Relaxed surfaces of OsMn5N2 (Cmmm)

Miller indices refer to the conventional cell with roughly a = 4.0 Å, b = 11.8 Å, c = 4.0 Å. A slab's termination, or an adsorbate's site, needn't be the most stable one. Unless it was free, the lattice is the bulk crystal's, which may come from another functional.

A (010) slab (10 Mn, 4 N and 2 Os atoms, net moment 7.4 μB), relaxed in r2SCAN with the first 6 atoms held:
16
Lattice="3.9547 0 0 0 4.0389 0 0 0 24.2301" pbc="T T F"
Mn 0 0 11.022
Mn 1.977 2.019 11.033
N 1.977 0 11.105
N 1.977 2.019 13.125
Mn 1.977 0 13.265
Mn 0 2.019 13.311
N 1.977 0 7.167
Mn 0 0 7.444
Mn 1.977 2.019 7.434
Mn 1.977 0 9.13
Os 0 2.019 9.151
Os 0 0 15.066
Mn 1.977 2.019 15.065
Mn 1.977 0 16.926
Mn 0 2.019 16.91
N 1.977 2.019 17.109
